Relaxed structures from a DFT study of Cd on In's site in InAl7N8 (Cm)

They can include metastable forms and reference structures, such as a clean host or a free molecule. Learned potentials proposed many of the starting structures, and made any amorphous part.

A periodic cell (Al28CdIn3N32, charge +2, net moment 3 μB), relaxed in HSE06:
64
Lattice="-5.0701 6.3149 5.4776 5.0701 6.3149 -5.4776 -5.1002 6.3149 -5.4806" pbc="T T T"
Al -0.004 11.052 -8.157
N -0.729 9.488 -7.443
Al -2.613 9.487 -7.312
Al -2.52 12.634 -7.301
N -0.592 12.634 -7.285
Al -2.613 15.781 -7.312
N -2.927 6.319 -5.463
N 1.925 6.319 -5.454
Al -5.078 9.509 -5.488
N -3.154 9.486 -5.456
In -0.011 9.482 -5.488
N 2.098 9.469 -5.465
In -5.085 12.634 -5.486
N -2.983 12.634 -5.471
Al -5.078 15.759 -5.488
N -3.154 15.782 -5.456
Al -0.041 6.319 -5.449
Al -0.022 12.634 -5.426
N -0.677 7.79 -4.479
Al -2.548 7.947 -4.495
Al 2.489 7.895 -4.52
N -5.752 10.93 -4.472
Al -2.548 11.069 -4.518
Al -2.548 14.199 -4.518
N -5.752 14.338 -4.472
N -5.76 8.059 -4.447
N -0.665 11.17 -4.448
N -5.76 17.209 -4.447
N -3.178 4.719 -2.705
Al -0.022 4.771 -2.726
N 1.896 4.762 -2.717
Al -5.074 7.901 -2.679
N -3.178 7.919 -2.704
Al -0.022 7.867 -2.726
N 1.896 7.876 -2.717
Al -5.102 11.026 -2.726
N -3.19 11.037 -2.712
Al 0.018 11.017 -2.732
Al -5.102 14.242 -2.726
N -3.19 14.232 -2.712
N -0.715 6.319 -1.951
N -5.799 9.465 -1.965
N -0.739 12.634 -2.032
Al -7.578 12.634 -1.878
Al -2.501 3.155 -1.818
N -0.576 3.17 -1.819
Al -2.597 6.319 -1.818
Al -2.501 9.483 -1.818
N -0.577 9.468 -1.819
N -5.668 12.634 -1.821
Al -2.672 12.634 -1.833
N -3.145 6.319 0.032
In -5.081 9.471 -0.01
N -2.972 9.484 0.012
Al -2.535 4.736 0.948
Al -2.535 7.903 0.948
N -5.735 7.783 1.03
Al -7.619 11.007 0.983
Al -2.582 11.058 0.957
N -5.747 11.164 0.999
Al -5.052 7.936 2.746
N -3.161 4.752 2.766
N -3.16 7.886 2.766
Cd -5.071 6.319 5.468

A periodic cell (Al28CdIn3N32, charge +3), relaxed in DD-RSH-CAM:
64
Lattice="-5.0701 6.3149 5.4776 5.0701 6.3149 -5.4776 -5.1002 6.3149 -5.4806" pbc="T T T"
N -1.069 11.998 -9.498
N -1.069 13.265 -9.497
Al 0.016 11.149 -8.014
N -0.709 9.53 -7.509
Al -2.584 9.473 -7.366
Al -2.585 15.789 -7.366
Al -2.522 12.631 -7.219
N -0.576 12.631 -7.056
N -2.814 6.316 -5.476
N 2.148 9.408 -5.458
N -3.136 9.467 -5.481
In 0.003 9.486 -5.521
In -5.12 12.631 -5.455
N -3.136 15.796 -5.481
N -3.019 12.631 -5.423
N -0.643 7.807 -4.496
Al 2.289 7.788 -4.549
Al -2.511 7.896 -4.518
N -5.737 10.868 -4.5
Al -2.512 11.071 -4.5
N -0.648 11.13 -4.461
Al -2.512 14.192 -4.5
N -5.736 14.394 -4.5
Al -0.031 4.789 -2.759
Al -0.031 7.844 -2.759
Al -5.072 11 -2.758
Al -5.072 14.262 -2.758
N -3.189 4.735 -2.719
N 1.885 4.776 -2.692
N -3.19 7.898 -2.719
N 1.885 7.857 -2.692
N -3.182 11.015 -2.729
Al -0.012 11.061 -2.747
N -3.182 14.248 -2.729
Al -5.054 7.799 -2.536
N -5.779 9.418 -2.031
N -0.787 12.631 -2.047
N -0.578 3.175 -1.852
N -0.713 6.316 -1.946
N -0.578 9.458 -1.852
Al -7.537 12.631 -1.89
N -5.659 12.631 -1.924
Al -2.655 12.631 -1.857
Al -2.503 3.141 -1.828
Al -2.583 6.316 -1.806
Al -2.503 9.492 -1.828
Al 0.153 3.431 -0.193
Al 0.153 9.202 -0.194
N -3.326 12.631 -0.063
In -5.067 9.462 -0.044
N -2.921 9.54 0.019
Al -5.23 12.631 -0.048
N -3.091 6.316 0.056
Al -5.047 6.316 0.165
Al -2.781 11.161 0.928
Al -2.524 4.697 0.953
N -5.718 7.818 1.017
Al -2.524 7.936 0.953
Al -7.581 11.051 0.96
N -5.713 11.141 0.982
Al -5.081 7.887 2.731
N -3.16 4.748 2.752
N -3.16 7.885 2.752
Cd -4.801 6.315 5.16

A periodic cell (Al28CdIn3N32, charge +2, net moment 3 μB), relaxed in DD-RSH-CAM:
64
Lattice="-5.0701 6.3149 5.4776 5.0701 6.3149 -5.4776 -5.1002 6.3149 -5.4806" pbc="T T T"
Al 0 11.052 -8.148
N -0.728 9.49 -7.446
Al -2.61 9.488 -7.313
Al -2.519 12.634 -7.299
N -0.591 12.634 -7.282
Al -2.61 15.781 -7.313
N -2.917 6.319 -5.464
N 1.925 6.319 -5.454
Al -5.076 9.514 -5.488
N -3.152 9.486 -5.456
In -0.014 9.482 -5.488
N 2.097 9.467 -5.465
In -5.088 12.634 -5.482
N -2.982 12.634 -5.471
Al -5.076 15.754 -5.488
N -3.152 15.782 -5.456
Al -0.045 6.319 -5.448
Al -0.021 12.634 -5.421
N -0.677 7.788 -4.477
Al -2.543 7.95 -4.491
Al 2.48 7.897 -4.519
N -5.751 10.927 -4.473
Al -2.545 11.072 -4.518
Al -2.545 14.196 -4.518
N -5.751 14.341 -4.473
N -5.767 8.072 -4.435
N -0.665 11.171 -4.447
N -5.767 17.196 -4.435
N -3.177 4.718 -2.703
Al -0.023 4.774 -2.726
N 1.895 4.762 -2.715
Al -5.071 7.901 -2.67
N -3.177 7.92 -2.703
Al -0.023 7.865 -2.726
N 1.895 7.877 -2.715
Al -5.105 11.023 -2.73
N -3.193 11.037 -2.713
Al 0.02 11.012 -2.738
Al -5.105 14.245 -2.73
N -3.192 14.231 -2.713
N -0.747 12.634 -2.051
N -0.714 6.319 -1.952
N -5.798 9.464 -1.969
Al -7.575 12.634 -1.886
Al -2.501 3.152 -1.816
N -0.576 3.169 -1.819
Al -2.594 6.319 -1.819
Al -2.501 9.486 -1.816
N -0.576 9.469 -1.819
N -5.668 12.634 -1.824
Al -2.682 12.634 -1.835
N -3.142 6.319 0.032
In -5.084 9.471 -0.011
N -2.973 9.486 0.012
Cd -0.008 12.634 -0.011
Al -2.531 4.732 0.944
Al -2.531 7.906 0.944
N -5.735 7.782 1.031
Al -7.613 11.003 0.986
Al -2.59 11.057 0.959
N -5.747 11.165 1.001
Al -5.05 7.941 2.74
N -3.16 4.751 2.764
N -3.16 7.888 2.764

A periodic cell (Al28CdIn3N32, net moment 1 μB), relaxed in DD-RSH-CAM:
64
Lattice="-5.0701 6.3149 5.4776 5.0701 6.3149 -5.4776 -5.1002 6.3149 -5.4806" pbc="T T T"
Al -0.033 11.033 -8.205
N -0.728 9.47 -7.429
Al -2.612 9.475 -7.318
Al -2.518 12.629 -7.296
N -0.593 12.628 -7.283
Al -2.629 15.793 -7.304
N -2.899 6.337 -5.468
N 1.902 6.313 -5.453
Al -5.078 9.495 -5.496
N -3.155 9.478 -5.456
In -0.006 9.482 -5.485
N 2.104 9.469 -5.467
In -5.089 12.634 -5.482
N -2.983 12.635 -5.466
Al -0.062 6.319 -5.442
Al -0.033 12.635 -5.431
Al -5.122 15.806 -5.432
N -3.166 15.798 -5.45
N -0.646 7.802 -4.456
Al -2.527 7.893 -4.525
Al 2.472 7.879 -4.527
N -5.747 10.919 -4.481
Al -2.538 11.063 -4.52
N -0.663 11.163 -4.47
Al -2.544 14.215 -4.521
N -5.752 14.316 -4.472
N -5.79 8.08 -4.415
N -5.776 17.245 -4.431
N -3.183 4.724 -2.708
Al -0.015 4.764 -2.729
N 1.896 4.761 -2.708
Al -5.074 7.893 -2.676
N -3.176 7.912 -2.711
Al -0.019 7.884 -2.712
N 1.897 7.876 -2.706
Al -5.099 11.028 -2.733
N -3.19 11.028 -2.718
Al -0.025 11.088 -2.72
Al -5.102 14.233 -2.729
N -3.191 14.237 -2.716
N -0.712 6.318 -1.952
N -5.804 9.465 -1.972
N -0.75 12.649 -2.012
Al -2.504 3.16 -1.826
N -0.58 3.164 -1.825
Al -2.598 6.312 -1.824
Al -2.495 9.48 -1.82
N -0.577 9.482 -1.808
Al -7.583 12.642 -1.824
N -5.659 12.627 -1.834
Al -2.607 12.635 -1.832
Cd -10.112 12.579 -0.056
N -3.144 6.315 0.029
In -5.072 9.483 -0.009
N -2.97 9.476 0.003
Al -2.533 4.731 0.958
N -5.735 7.8 0.996
Al -2.532 7.904 0.955
Al -7.616 11.072 0.955
Al -2.525 11.056 0.955
N -5.734 11.157 1.012
Al -5.093 7.872 2.747
N -3.17 4.759 2.765
N -3.171 7.884 2.759

A periodic cell (Al28CdIn3N32, charge -1), relaxed in DD-RSH-CAM:
64
Lattice="-5.0701 6.3149 5.4776 5.0701 6.3149 -5.4776 -5.1002 6.3149 -5.4806" pbc="T T T"
Al -0.042 11.028 -8.217
N -0.734 9.463 -7.428
Al -2.623 9.469 -7.305
Al -2.513 12.63 -7.304
N -0.596 12.629 -7.294
Al -2.622 15.79 -7.305
N -2.886 6.315 -5.475
N 1.904 6.315 -5.451
N -3.167 9.471 -5.451
In 0 9.467 -5.484
N 2.103 9.477 -5.476
In -5.086 12.63 -5.487
N -2.978 12.629 -5.471
N -3.167 15.788 -5.451
Al -0.056 6.315 -5.434
Al -5.131 9.458 -5.431
Al -0.041 12.63 -5.441
Al -5.131 15.801 -5.43
N -0.659 7.794 -4.455
Al -2.545 7.879 -4.531
Al 2.555 7.893 -4.528
N -5.754 10.953 -4.472
Al -2.545 11.05 -4.523
N -0.667 11.153 -4.48
Al -2.545 14.209 -4.524
N -5.754 14.307 -4.472
N -5.773 8.045 -4.441
N -5.773 17.214 -4.441
N -3.187 4.721 -2.713
Al -0.015 4.751 -2.72
N 1.899 4.754 -2.706
Al -5.113 7.916 -2.739
N -3.188 7.909 -2.713
Al -0.016 7.878 -2.72
N 1.898 7.876 -2.706
Al -5.105 11.033 -2.73
N -3.192 11.026 -2.718
Al -0.031 11.084 -2.721
Al -5.105 14.227 -2.73
N -3.192 14.233 -2.718
N -0.716 6.315 -1.957
N -5.804 9.482 -1.951
N -0.747 12.63 -2.02
Al -2.502 3.159 -1.827
N -0.582 3.158 -1.816
Al -2.609 6.315 -1.83
Al -2.502 9.471 -1.827
N -0.582 9.472 -1.816
Al -7.585 12.629 -1.816
N -5.657 12.63 -1.828
Al -2.596 12.63 -1.826
N -3.154 6.315 0.026
In -5.07 9.477 -0.007
N -2.967 9.468 0.001
Cd -10.132 12.63 -0.02
Al -7.616 11.065 0.947
Al -2.515 11.052 0.949
Al -2.531 4.732 0.956
N -5.738 7.792 0.998
Al -2.532 7.898 0.955
N -5.729 11.15 1.023
N -3.174 4.754 2.762
Al -5.101 7.86 2.757
N -3.174 7.875 2.762

A periodic cell (Al28CdIn3N32, net moment 1 μB), relaxed in DD-RSH-CAM:
64
Lattice="-5.0701 6.3149 5.4776 5.0701 6.3149 -5.4776 -5.1002 6.3149 -5.4806" pbc="T T T"
Al -0.041 11.03 -8.2
N -0.737 9.466 -7.428
Al -2.624 9.472 -7.306
Al -2.519 12.63 -7.308
N -0.6 12.63 -7.294
Al -2.624 15.788 -7.307
N -2.873 6.315 -5.464
N 1.92 6.315 -5.453
N -3.171 9.484 -5.45
In -0.005 9.464 -5.486
N 2.101 9.465 -5.466
In -5.088 12.63 -5.49
N -2.981 12.63 -5.478
N -3.171 15.777 -5.451
Al -0.028 6.315 -5.44
Al -5.129 9.474 -5.439
Al -0.044 12.63 -5.439
Al -5.129 15.786 -5.439
N -0.687 7.779 -4.469
Al -2.562 7.948 -4.491
Al 2.557 7.896 -4.518
N -5.757 10.955 -4.472
Al -2.545 11.064 -4.525
N -0.668 11.149 -4.479
Al -2.545 14.197 -4.525
N -5.757 14.306 -4.472
N -5.746 8.052 -4.439
N -5.746 17.209 -4.439
N -3.19 4.714 -2.701
Al -0.026 4.758 -2.721
N 1.893 4.752 -2.714
Al -5.112 7.916 -2.722
N -3.191 7.917 -2.701
Al -0.026 7.873 -2.721
N 1.893 7.879 -2.714
Al -5.11 11.027 -2.731
N -3.192 11.031 -2.715
Al -0.027 11.074 -2.728
Al -5.11 14.233 -2.731
N -3.193 14.229 -2.715
N -0.722 6.315 -1.957
N -5.807 9.479 -1.95
N -0.726 12.63 -2.028
Al -7.588 12.63 -1.888
Al -2.504 3.152 -1.816
N -0.585 3.16 -1.82
Al -2.61 6.316 -1.822
Al -2.503 9.479 -1.815
N -0.585 9.47 -1.82
N -5.677 12.63 -1.814
Al -2.597 12.63 -1.838
N -3.157 6.315 0.028
In -5.075 9.481 -0.008
N -2.969 9.481 0.011
Cd -0.074 12.63 -0.016
Al -2.533 4.731 0.946
Al -2.533 7.9 0.946
N -5.738 7.796 0.998
Al -7.632 10.997 0.986
Al -2.513 11.05 0.96
N -5.758 11.166 1.008
Al -5.097 7.872 2.749
N -3.175 4.752 2.757
N -3.175 7.879 2.757

A periodic cell (Al28CdIn3N32, charge +1, net moment 2 μB), relaxed in DD-RSH-CAM:
64
Lattice="-5.0701 6.3149 5.4776 5.0701 6.3149 -5.4776 -5.1002 6.3149 -5.4806" pbc="T T T"
Al -0.009 11.045 -8.152
N -0.732 9.478 -7.442
Al -2.619 9.473 -7.315
Al -2.519 12.63 -7.297
N -0.595 12.63 -7.281
Al -2.619 15.786 -7.315
N 1.918 6.315 -5.458
Al -5.088 9.487 -5.481
N -3.16 9.473 -5.456
In -0.004 9.465 -5.489
N 2.109 9.454 -5.462
In -5.091 12.63 -5.479
N -2.985 12.63 -5.471
Al -5.088 15.773 -5.481
N -3.16 15.786 -5.456
N -2.918 6.315 -5.445
Al -0.042 6.315 -5.447
Al -0.032 12.63 -5.428
N -0.679 7.78 -4.472
Al -2.55 7.935 -4.487
Al 2.5 7.881 -4.516
N -5.752 10.921 -4.475
Al -2.541 11.061 -4.524
N -0.665 11.148 -4.484
Al -2.541 14.198 -4.524
N -5.752 14.338 -4.475
N -5.755 8.045 -4.416
N -5.755 17.215 -4.416
N -3.178 4.713 -2.693
Al -0.025 4.759 -2.723
N 1.894 4.757 -2.712
Al -5.079 7.899 -2.674
N -3.178 7.917 -2.693
Al -0.025 7.87 -2.724
N 1.894 7.873 -2.712
Al -5.104 11.022 -2.729
N -3.193 11.032 -2.718
Al -0.021 11.072 -2.741
Al -5.104 14.237 -2.729
N -3.193 14.227 -2.718
N -0.713 6.315 -1.951
N -5.802 9.466 -1.964
N -0.737 12.63 -2.035
Al -7.598 12.63 -1.876
Al -2.497 3.142 -1.816
N -0.577 3.155 -1.823
Al -2.595 6.315 -1.815
Al -2.497 9.488 -1.815
N -0.577 9.475 -1.823
N -5.683 12.63 -1.822
Al -2.605 12.63 -1.848
Cd -0.046 12.63 -0.081
N -3.144 6.315 0.033
In -5.074 9.479 -0.011
N -2.961 9.49 0.015
Al -2.534 4.725 0.949
Al -2.534 7.904 0.949
N -5.735 7.796 0.994
Al -7.62 11.01 0.99
Al -2.571 11.064 0.962
N -5.749 11.165 1.006
Al -5.091 7.873 2.737
N -3.172 4.75 2.758
N -3.172 7.88 2.758

A periodic cell (Al28CdIn3N32, charge +2, net moment 1 μB), relaxed in DD-RSH-CAM:
64
Lattice="-5.0701 6.3149 5.4776 5.0701 6.3149 -5.4776 -5.1002 6.3149 -5.4806" pbc="T T T"
N -1 11.927 -9.54
N -1 13.335 -9.54
Al -0.014 11.165 -8.057
N -0.713 9.527 -7.508
Al -2.594 9.48 -7.358
Al -2.594 15.782 -7.358
Al -2.509 12.631 -7.242
N -0.578 12.631 -7.054
N -3.148 9.465 -5.476
In 0.02 9.472 -5.524
In -5.108 12.631 -5.471
N -3.148 15.798 -5.476
N 2.164 9.4 -5.445
N -3.008 12.631 -5.429
N -0.662 7.808 -4.493
Al 2.367 7.765 -4.515
Al -2.527 7.887 -4.518
N -5.732 10.876 -4.503
Al -2.513 11.067 -4.505
N -0.645 11.122 -4.466
Al -2.513 14.196 -4.505
N -5.732 14.387 -4.503
Al -0.036 4.781 -2.761
Al -0.035 7.852 -2.761
Al -5.076 11.003 -2.757
Al -5.076 14.259 -2.757
N -3.196 4.73 -2.711
N 1.859 4.771 -2.674
N -3.196 7.903 -2.711
N 1.859 7.862 -2.674
N -3.185 11.016 -2.73
Al -0.015 11.067 -2.745
N -3.185 14.246 -2.73
Al -5.084 7.783 -2.579
N -0.785 12.631 -2.067
N -0.723 6.316 -1.954
N -5.784 9.42 -2.031
Al -7.547 12.631 -1.88
N -5.662 12.631 -1.92
Al -2.508 3.141 -1.824
N -0.587 3.167 -1.85
Al -2.595 6.316 -1.808
Al -2.508 9.492 -1.824
N -0.587 9.466 -1.85
Al -2.649 12.631 -1.846
Al 0.132 3.403 -0.182
Al 0.132 9.231 -0.182
In -5.05 9.476 -0.046
N -2.906 9.547 0.033
N -7.891 12.631 -0.011
Al -5.222 12.631 -0.033
N -3.317 12.631 -0.047
N -3.098 6.316 0.059
Al -5.055 6.316 0.158
Al -2.52 4.699 0.954
N -5.715 7.826 1.011
Al -2.52 7.934 0.954
Al -7.597 11.061 0.96
N -5.732 11.14 0.984
Al -2.703 11.182 0.962
Al -5.085 7.881 2.732
N -3.161 4.745 2.751
N -3.161 7.888 2.751
Cd -4.834 6.318 5.183
